Relaxed structures: Fd-3m Ge(100) on Cmme Pb2OClF(010)

2 cells of Ge(100) on 1 of Pb2OClF(010), with [010] along [100]; the film is strained by +1.4% and +1.2% in the plane and −1.2% along its normal. The learned potential PET-MAD placed the film on the substrate, for up to three pairs of terminations. DFT then relaxed up to 6 Å on each side of the interface, with the rest of the substrate held and the rest of the film rigid, and the same atoms of each slab alone.

The interface (Cl6F6Ge32H4O6Pb12), relaxed in r2SCAN+rVV10:
66
Lattice="5.7265 0 0 0 5.7346 0 0 0 56" pbc="T T F"
Cl 0.005 4.505 7.331
Pb 0 1.211 8.755
Pb 2.863 4.424 8.805
O 1.449 0.045 10.089
O 4.272 0.05 10.088
F 1.478 2.909 10.112
F 4.249 2.906 10.115
Pb 2.86 1.296 11.421
Pb 5.723 4.495 11.374
Cl 0 1.28 13.248
Cl 2.863 4.455 13.248
Pb 2.863 1.272 15.062
Pb 0 4.463 15.062
O 1.432 0 16.365
O 4.295 0 16.365
F 1.432 2.867 16.365
F 4.295 2.867 16.365
Pb 0 1.272 17.667
Pb 2.863 4.463 17.667
Cl 2.863 1.28 19.481
Cl 0 4.455 19.481
Pb 0.006 1.265 21.325
Pb 2.868 4.441 21.305
F 1.443 2.87 22.633
F 4.3 2.874 22.631
O 1.443 5.709 22.602
O 4.297 5.715 22.61
Pb 2.861 1.214 23.94
Pb 5.724 4.454 23.912
Cl 0.007 1.503 25.248
Ge 2.835 4.462 26.452
Ge 1.019 2.608 27.125
Ge 1.98 0.518 28.095
Ge 4.645 3.579 28.065
Ge 3.391 1.998 29.507
Ge 0.387 4.991 29.504
Ge 1.878 3.483 30.848
Ge 4.76 0.633 30.972
Ge 0.457 2.06 32.311
Ge 3.32 4.927 32.311
Ge 1.888 0.626 33.709
Ge 4.751 3.494 33.709
Ge 3.32 2.06 35.106
Ge 0.457 4.927 35.106
Ge 4.751 0.626 36.505
Ge 1.888 3.494 36.505
Ge 0.457 2.06 37.902
Ge 3.32 4.927 37.902
Ge 1.888 0.626 39.3
Ge 4.751 3.494 39.3
Ge 3.32 2.06 40.698
Ge 0.457 4.927 40.698
Ge 4.751 0.626 42.096
Ge 1.888 3.494 42.096
Ge 0.457 2.061 43.496
Ge 3.32 4.928 43.496
Ge 1.887 0.626 44.901
Ge 4.75 3.493 44.901
Ge 3.317 2.062 46.293
Ge 0.454 4.93 46.293
Ge 4.762 0.64 47.653
Ge 1.898 3.508 47.653
H 5.621 1.494 48.572
H 1.063 2.673 48.611
H 2.758 4.361 48.572
H 3.926 5.54 48.611

The strained slab of Fd-3m Ge(100) alone (Ge32H4), relaxed in r2SCAN+rVV10:
36
Lattice="5.7265 0 0 0 5.7346 0 0 0 35.84" pbc="T T F"
Ge 0.892 2.489 6.868
Ge 2.618 4.219 7.668
Ge 1.826 0.699 8.434
Ge 4.831 3.42 8.437
Ge 3.371 1.976 9.893
Ge 0.392 4.96 9.892
Ge 1.894 3.48 11.251
Ge 4.767 0.623 11.364
Ge 0.466 2.05 12.71
Ge 3.329 4.918 12.71
Ge 1.897 0.617 14.107
Ge 4.761 3.484 14.107
Ge 3.329 2.05 15.505
Ge 0.466 4.918 15.505
Ge 4.761 0.617 16.903
Ge 1.897 3.484 16.903
Ge 0.466 2.05 18.301
Ge 3.329 4.918 18.301
Ge 1.897 0.617 19.699
Ge 4.761 3.484 19.699
Ge 3.329 2.05 21.097
Ge 0.466 4.918 21.097
Ge 4.761 0.617 22.495
Ge 1.897 3.484 22.495
Ge 0.466 2.051 23.895
Ge 3.329 4.919 23.895
Ge 1.897 0.617 25.3
Ge 4.76 3.484 25.3
Ge 3.326 2.053 26.692
Ge 0.463 4.92 26.692
Ge 4.771 0.631 28.052
Ge 1.908 3.498 28.052
H 5.631 1.484 28.971
H 1.072 2.663 29.01
H 2.767 4.352 28.971
H 3.935 5.531 29.01
